Relaxed structures from a DFT study of SiH3Br adsorbed on Si-terminated ZrSi2(021) (axes c < a < b)

They can include metastable forms and reference structures, such as a clean host or a free molecule. Learned potentials proposed many of the starting structures, and made any amorphous part.

A slab (BrH3Si37Zr18), relaxed in rev-vdW-DF2 with the first 30 atoms held:
59
Lattice="9.9472 0 0 -3.7619 9.2084 0 0 0 25" pbc="T T F"
Si 2.498 0.55 6
Si 4.559 3.619 6
Si 6.621 6.689 6
Si 7.399 1.712 6.352
Si -0.487 4.781 6.352
Si 1.575 7.851 6.352
Zr 9.669 0.187 7.045
Zr 1.783 3.256 7.045
Zr 3.845 6.326 7.045
Zr 4.782 1.242 7.301
Zr 6.844 4.311 7.301
Zr -1.041 7.381 7.301
Si -0.833 2.787 7.994
Si 1.229 5.856 7.994
Si 3.291 8.926 7.994
Si 2.007 0.879 8.345
Si 4.068 3.949 8.345
Si 6.13 7.018 8.345
Si 5.917 2.707 9.291
Si -1.969 5.777 9.291
Si 0.093 8.846 9.291
Si 8.756 0.8 9.642
Si 0.871 3.869 9.642
Si 2.932 6.939 9.642
Zr 3.141 2.345 10.335
Zr 5.202 5.414 10.335
Zr -2.683 8.484 10.335
Zr 6.14 0.33 10.591
Zr 8.202 3.4 10.591
Zr 0.316 6.469 10.591
Si 0.512 1.878 11.279
Si 2.573 4.954 11.279
Si 4.641 8.024 11.279
Si 5.4 3.055 11.656
Si -2.482 6.128 11.664
Si -0.426 9.188 11.663
Si 7.225 1.829 12.588
Si -0.652 4.897 12.597
Si 1.407 7.96 12.597
Si 2.252 2.937 13.001
Si 4.318 6.013 12.999
Si -3.558 9.07 13.015
Zr 4.559 1.398 13.632
Zr 6.619 4.46 13.633
Zr -1.252 7.522 13.658
Zr -0.398 2.488 13.865
Zr 1.67 5.562 13.922
Zr 3.731 8.636 13.868
Si 1.814 1.008 14.534
Si 3.92 4.051 14.47
Si 5.93 7.141 14.54
Si 7.023 1.966 14.924
Si -0.89 5.019 14.934
Si 1.197 8.141 14.931
H 1.746 5.769 15.983
H 2.072 3.33 16.778
Si 2.321 4.775 16.995
H 3.702 5.163 17.373
Br 0.954 5.398 18.691

A slab (BrH3Si37Zr18), relaxed in rev-vdW-DF2 with the first 30 atoms held:
59
Lattice="9.9472 0 0 -3.7619 9.2084 0 0 0 25" pbc="T T F"
Si 2.498 0.55 6
Si 4.559 3.619 6
Si 6.621 6.689 6
Si 7.399 1.712 6.352
Si -0.487 4.781 6.352
Si 1.575 7.851 6.352
Zr 9.669 0.187 7.045
Zr 1.783 3.256 7.045
Zr 3.845 6.326 7.045
Zr 4.782 1.242 7.301
Zr 6.844 4.311 7.301
Zr -1.041 7.381 7.301
Si -0.833 2.787 7.994
Si 1.229 5.856 7.994
Si 3.291 8.926 7.994
Si 2.007 0.879 8.345
Si 4.068 3.949 8.345
Si 6.13 7.018 8.345
Si 5.917 2.707 9.291
Si -1.969 5.777 9.291
Si 0.093 8.846 9.291
Si 8.756 0.8 9.642
Si 0.871 3.869 9.642
Si 2.932 6.939 9.642
Zr 3.141 2.345 10.335
Zr 5.202 5.414 10.335
Zr -2.683 8.484 10.335
Zr 6.14 0.33 10.591
Zr 8.202 3.4 10.591
Zr 0.316 6.469 10.591
Si 0.513 1.878 11.277
Si 2.574 4.95 11.272
Si 4.643 8.024 11.274
Si 5.396 3.059 11.663
Si -2.492 6.143 11.682
Si -0.442 9.193 11.68
Si 7.224 1.83 12.589
Si -0.671 4.912 12.6
Si 1.388 7.969 12.597
Si 2.258 2.943 12.982
Si 4.299 6 12.961
Si -3.556 9.072 13.036
Zr 4.562 1.393 13.64
Zr 6.615 4.464 13.647
Zr -1.261 7.538 13.735
Zr -0.396 2.493 13.854
Zr 1.665 5.56 13.867
Zr 3.732 8.63 13.856
Si 1.836 1.067 14.526
Si 3.884 4.078 14.509
Si 5.867 7.077 14.511
Si 7.034 1.957 14.927
Si -0.854 5.005 14.941
Si 1.239 8.112 14.933
H -1.421 7.506 15.835
Si -1.871 8.307 17.049
H -3.265 8.803 16.974
H 2.922 0.108 17.392
Br -1.802 6.644 18.555

A slab (BrH3Si37Zr18), relaxed in rev-vdW-DF2 with the first 30 atoms held:
59
Lattice="9.9472 0 0 -3.7619 9.2084 0 0 0 25" pbc="T T F"
Si 2.498 0.55 6
Si 4.559 3.619 6
Si 6.621 6.689 6
Si 7.399 1.712 6.352
Si -0.487 4.781 6.352
Si 1.575 7.851 6.352
Zr 9.669 0.187 7.045
Zr 1.783 3.256 7.045
Zr 3.845 6.326 7.045
Zr 4.782 1.242 7.301
Zr 6.844 4.311 7.301
Zr -1.041 7.381 7.301
Si -0.833 2.787 7.994
Si 1.229 5.856 7.994
Si 3.291 8.926 7.994
Si 2.007 0.879 8.345
Si 4.068 3.949 8.345
Si 6.13 7.018 8.345
Si 5.917 2.707 9.291
Si -1.969 5.777 9.291
Si 0.093 8.846 9.291
Si 8.756 0.8 9.642
Si 0.871 3.869 9.642
Si 2.932 6.939 9.642
Zr 3.141 2.345 10.335
Zr 5.202 5.414 10.335
Zr -2.683 8.484 10.335
Zr 6.14 0.33 10.591
Zr 8.202 3.4 10.591
Zr 0.316 6.469 10.591
Si 0.511 1.883 11.279
Si 2.579 4.955 11.279
Si 4.636 8.017 11.279
Si 5.404 3.059 11.663
Si -2.489 6.119 11.664
Si -0.425 9.193 11.656
Si 7.234 1.826 12.597
Si -0.656 4.891 12.597
Si 1.401 7.967 12.588
Si 2.256 2.943 13.001
Si 4.329 6.002 13.015
Si -3.571 9.076 12.999
Zr 4.554 1.39 13.632
Zr -1.264 7.534 13.633
Zr 6.634 4.453 13.658
Zr -0.394 2.49 13.922
Zr 1.67 5.567 13.865
Zr 3.725 8.627 13.868
Si 1.856 0.979 14.47
Si 3.877 4.078 14.534
Si 5.941 7.157 14.54
Si 6.987 1.952 14.931
Si -0.859 5.065 14.934
Si 1.198 8.102 14.924
H -0.558 2.341 15.982
H 1.823 2.958 16.78
Si 0.579 2.182 16.996
H 0.741 0.756 17.372
Br -0.516 3.211 18.691

A slab (BrH3Si37Zr18), relaxed in rev-vdW-DF2 with the first 30 atoms held:
59
Lattice="9.9472 0 0 -3.7619 9.2084 0 0 0 25" pbc="T T F"
Si 2.498 0.55 6
Si 4.559 3.619 6
Si 6.621 6.689 6
Si 7.399 1.712 6.352
Si -0.487 4.781 6.352
Si 1.575 7.851 6.352
Zr 9.669 0.187 7.045
Zr 1.783 3.256 7.045
Zr 3.845 6.326 7.045
Zr 4.782 1.242 7.301
Zr 6.844 4.311 7.301
Zr -1.041 7.381 7.301
Si -0.833 2.787 7.994
Si 1.229 5.856 7.994
Si 3.291 8.926 7.994
Si 2.007 0.879 8.345
Si 4.068 3.949 8.345
Si 6.13 7.018 8.345
Si 5.917 2.707 9.291
Si -1.969 5.777 9.291
Si 0.093 8.846 9.291
Si 8.756 0.8 9.642
Si 0.871 3.869 9.642
Si 2.932 6.939 9.642
Zr 3.141 2.345 10.335
Zr 5.202 5.414 10.335
Zr -2.683 8.484 10.335
Zr 6.14 0.33 10.591
Zr 8.202 3.4 10.591
Zr 0.316 6.469 10.591
Si 0.513 1.881 11.272
Si 2.582 4.955 11.276
Si 4.636 8.013 11.278
Si 5.393 3.074 11.681
Si 7.441 6.122 11.681
Si -0.431 9.196 11.662
Si 7.212 1.843 12.61
Si -0.674 4.903 12.597
Si 1.399 7.969 12.589
Si 2.238 2.934 12.963
Si 4.331 5.994 13.043
Si -3.571 9.091 12.965
Zr 4.549 1.393 13.64
Zr -1.269 7.535 13.644
Zr 6.627 4.453 13.741
Zr -0.393 2.492 13.861
Zr 1.669 5.563 13.856
Zr 3.732 8.628 13.86
Si 1.815 1.006 14.505
Si 3.805 4.013 14.518
Si 5.966 7.224 14.525
Si -0.824 5.04 14.934
Si 1.207 8.101 14.926
Si 7.025 1.929 14.95
H 6.2 4.847 15.772
Si 6.326 4.185 17.141
H 5.288 3.137 17.304
H 7.705 3.775 17.502
Br 5.787 5.95 18.41
